Relaxed surfaces of BiBHf7Si7O32 (Pmm2)

Miller indices refer to the conventional cell with roughly a = 6.6 Å, b = 13.1 Å, c = 5.9 Å. A slab's termination, or an adsorbate's site, needn't be the most stable one. Unless it was free, the lattice is the bulk crystal's, which may come from another functional.

A (010) slab (1 B, 1 Bi, 7 Hf, 32 O and 7 Si atoms), relaxed in r2SCAN+rVV10 with the first 20 atoms held:
48
Lattice="5.9223 0 0 0 6.558 0 0 0 27.2689" pbc="T T F"
Si 1.466 0 12.012
Hf 4.386 0 11.951
O 2.528 1.215 11.991
O 4.841 2.066 11.987
Hf 2.958 3.279 12.003
Si 5.918 3.279 11.984
O 4.841 4.492 11.987
O 2.528 5.343 11.991
O 0.388 0 13.208
O 1.055 3.279 13.208
O 4.007 0 14.054
O 3.354 3.279 14.063
Si 2.944 0 15.276
Hf 5.894 0 15.276
O 1.87 1.213 15.276
O 5.492 2.066 15.276
Hf 1.459 3.279 15.276
Si 4.424 3.279 15.276
O 5.492 4.492 15.276
O 1.87 5.345 15.276
O 3.236 3.279 7.488
O 3.99 0 7.639
O 5.627 2.145 8.513
O 5.627 4.413 8.513
Si 4.42 3.279 8.558
B 2.986 0 8.742
Bi 5.869 0 8.722
O 1.969 1.144 8.696
O 1.969 5.414 8.696
Hf 1.626 3.279 8.756
O 3.904 0 9.931
O 3.484 3.279 9.917
O 0.351 0 10.808
O 1.094 3.279 10.778
O 4.027 0 16.489
O 3.337 3.279 16.487
O 0.442 0 17.338
O 0.996 3.279 17.338
Hf 4.477 0 18.517
Hf 2.886 3.279 18.515
Si 1.418 0 18.683
O 2.562 1.182 18.686
O 4.8 2.097 18.688
Si 0.023 3.279 18.685
O 4.8 4.461 18.688
O 2.562 5.376 18.686
O 0.216 0 19.746
O 1.226 3.279 19.746

A (120) slab (3 B, 3 Bi, 21 Hf, 96 O and 21 Si atoms), relaxed in r2SCAN+rVV10 with the first 48 atoms held:
144
Lattice="5.9223 0 0 0 18.5502 0 0 0 28.3216" pbc="T T F"
O 5.492 1.46 12.143
O 3.354 3.175 12.143
O 2.528 6.1 12.138
O 3.419 12.453 12.14
O 2.528 15.366 12.146
O 0.388 17.086 12.145
O 0.349 7.784 12.172
O 5.604 10.766 12.174
Hf 1.459 2.317 13.001
Si 4.424 2.317 13.001
Si 1.466 6.944 13.011
Hf 4.386 6.987 12.968
Hf 1.585 11.592 13.001
Si 4.473 11.592 13.001
Si 1.466 16.24 12.991
Hf 4.386 16.197 13.034
O 5.604 12.419 13.828
O 0.349 15.4 13.83
O 3.354 1.459 13.859
O 5.492 3.175 13.859
O 0.388 6.098 13.857
O 2.528 7.818 13.856
O 3.419 10.731 13.862
O 2.528 17.085 13.864
O 1.055 0.855 14.463
O 1.87 3.778 14.462
O 4.007 5.5 14.456
O 4.841 8.423 14.456
O 1.09 10.131 14.462
O 1.999 13.096 14.505
O 3.959 14.722 14.509
O 4.841 17.684 14.469
Hf 2.958 0.002 15.315
Si 2.944 4.636 15.32
Hf 5.894 4.636 15.32
Hf 2.958 9.269 15.324
Si 5.918 9.282 15.311
Bi 0.034 13.911 15.32
B 2.978 13.911 15.32
Si 5.918 18.539 15.329
O 3.959 13.1 16.131
O 1.999 14.726 16.135
O 4.841 0.849 16.184
O 4.007 3.772 16.184
O 1.87 5.493 16.178
O 1.055 8.417 16.176
O 4.841 10.137 16.171
O 1.09 17.69 16.178
O 2.776 1.691 7.416
O 0.175 2.928 7.407
O 5.844 6.377 7.44
O 3.251 7.629 7.42
O 2.687 10.932 7.411
O 0.091 12.181 7.434
O 5.721 15.61 7.401
O 3.117 16.844 7.406
Si 1.476 2.314 8.193
Si 4.518 6.959 8.19
Si 1.417 11.597 8.18
Si 4.42 16.227 8.185
Hf 1.455 16.227 8.445
Hf 4.44 2.312 8.451
Hf 1.618 7.035 8.515
Hf 4.318 11.52 8.51
O 2.462 3.284 9.144
O 3.519 6.009 9.142
O 5.564 7.912 9.126
O 0.376 10.641 9.114
O 2.411 12.543 9.14
O 3.44 15.26 9.142
O 5.401 17.191 9.141
O 0.49 1.354 9.152
O 4.86 3.765 9.836
O 1.047 14.784 9.839
O 1.87 17.66 9.849
O 4.016 0.876 9.854
O 1.103 5.537 9.856
O 2.027 8.439 9.915
O 3.919 10.123 9.914
O 4.821 13.012 9.858
Hf 2.965 4.631 10.665
Si 0.008 4.657 10.681
Bi 0.023 9.281 10.692
B 2.975 9.284 10.735
Hf 2.95 13.916 10.659
Si 5.906 13.893 10.694
Si 2.944 18.54 10.698
Hf 5.9 18.542 10.67
O 1.877 0.85 11.546
O 1.057 3.783 11.539
O 4.848 5.503 11.531
O 3.957 8.486 11.521
O 1.995 10.081 11.525
O 1.08 13.051 11.536
O 4.843 14.761 11.544
O 4.004 17.678 11.551
O 3.413 17.067 16.747
O 2.534 1.463 16.768
O 0.4 3.177 16.797
O 5.486 6.096 16.785
O 3.357 7.808 16.787
O 2.526 10.746 16.777
O 0.355 12.428 16.806
O 5.588 15.379 16.812
Si 1.478 2.317 17.631
Si 4.419 6.947 17.64
Si 1.47 11.595 17.639
Hf 4.392 11.637 17.618
Hf 1.545 16.234 17.626
Si 4.465 16.232 17.626
Hf 4.436 2.276 17.674
Hf 1.457 6.948 17.661
O 0.406 1.467 18.501
O 2.568 3.152 18.501
O 3.35 6.058 18.484
O 5.489 7.83 18.486
O 0.384 10.73 18.471
O 2.526 12.501 18.472
O 3.386 15.386 18.496
O 5.563 17.057 18.468
O 4.011 0.697 19.017
O 1.983 17.811 19.012
O 4.91 3.631 19.221
O 0.96 5.569 19.169
O 1.957 8.317 19.17
O 3.914 10.261 19.158
O 4.927 12.987 19.174
O 1.032 14.905 19.202
B 2.908 0.133 19.694
Hf 2.951 4.613 19.887
Hf 5.888 9.291 19.864
Hf 2.957 13.93 19.88
Bi 0.086 18.531 19.999
Si 5.903 4.619 20.142
Si 2.932 9.297 20.116
Si 0.006 13.943 20.126
O 2.206 1.037 20.661
O 1.28 4.003 20.928
O 4.607 5.258 20.917
O 4.231 8.685 20.908
O 1.63 9.916 20.896
O 1.293 13.301 20.917
O 4.636 14.595 20.902
O 3.047 18.41 21.118

A (010) slab (2 B, 2 Bi, 14 Hf, 64 O and 14 Si atoms), relaxed in r2SCAN+rVV10 with the first 52 atoms held:
96
Lattice="5.9223 0 0 0 6.558 0 0 0 40.3867" pbc="T T F"
O 0.388 0 13.208
O 1.055 3.279 13.208
O 4.007 0 14.054
O 3.354 3.279 14.063
Si 2.944 0 15.276
Hf 5.894 0 15.276
O 1.87 1.213 15.276
O 5.492 2.066 15.276
Hf 1.459 3.279 15.276
Si 4.424 3.279 15.276
O 5.492 4.492 15.276
O 1.87 5.345 15.276
O 4.007 0 16.498
O 3.354 3.279 16.49
O 0.388 0 17.345
O 1.055 3.279 17.345
Si 1.466 0 18.541
Hf 2.958 3.279 18.55
Hf 4.386 0 18.602
O 2.528 1.215 18.562
O 4.841 2.066 18.565
Si 5.918 3.279 18.568
O 4.841 4.492 18.565
O 2.528 5.343 18.562
O 0.349 0 19.729
O 1.09 3.279 19.769
O 3.419 3.279 20.618
O 3.959 0 20.688
Bi 0.034 0 21.835
B 2.978 0 21.835
O 1.999 1.153 21.835
O 5.604 2.11 21.835
Hf 1.585 3.279 21.835
Si 4.473 3.279 21.835
O 5.604 4.448 21.835
O 1.999 5.405 21.835
O 3.959 0 22.982
O 3.419 3.279 23.053
O 0.349 0 23.942
O 1.09 3.279 23.902
Si 1.466 0 25.129
Hf 4.386 0 25.069
O 2.528 1.215 25.109
O 4.841 2.066 25.105
Hf 2.958 3.279 25.121
Si 5.918 3.279 25.102
O 4.841 4.492 25.105
O 2.528 5.343 25.109
O 0.388 0 26.326
O 1.055 3.279 26.326
O 4.007 0 27.172
O 3.354 3.279 27.181
O 3.232 3.279 7.484
O 3.986 0 7.647
O 5.627 2.146 8.504
Si 4.421 3.279 8.548
O 5.627 4.413 8.504
Bi 5.863 0 8.725
O 1.966 1.144 8.701
O 1.966 5.414 8.701
B 2.98 0 8.752
Hf 1.624 3.279 8.756
O 3.894 0 9.943
O 3.492 3.279 9.912
O 0.341 0 10.807
O 1.099 3.279 10.774
Si 1.457 0 12.005
Hf 4.376 0 11.965
O 2.512 1.223 12.003
O 4.853 2.065 11.988
Si 0.004 3.279 11.985
Hf 2.98 3.279 11.993
O 4.853 4.493 11.988
O 2.512 5.335 12.003
Si 2.948 0 28.389
Hf 5.917 0 28.399
O 1.881 1.217 28.392
O 5.476 2.063 28.399
Hf 1.435 3.279 28.405
Si 4.411 3.279 28.4
O 5.476 4.495 28.399
O 1.881 5.341 28.392
O 4.029 0 29.606
O 3.325 3.279 29.611
O 0.447 0 30.457
O 0.985 3.279 30.462
Hf 4.473 0 31.633
Hf 2.883 3.279 31.638
Si 1.416 0 31.806
O 2.56 1.182 31.808
O 4.795 2.097 31.813
Si 0.017 3.279 31.812
O 4.795 4.461 31.813
O 2.56 5.376 31.808
O 0.212 0 32.865
O 1.222 3.279 32.87
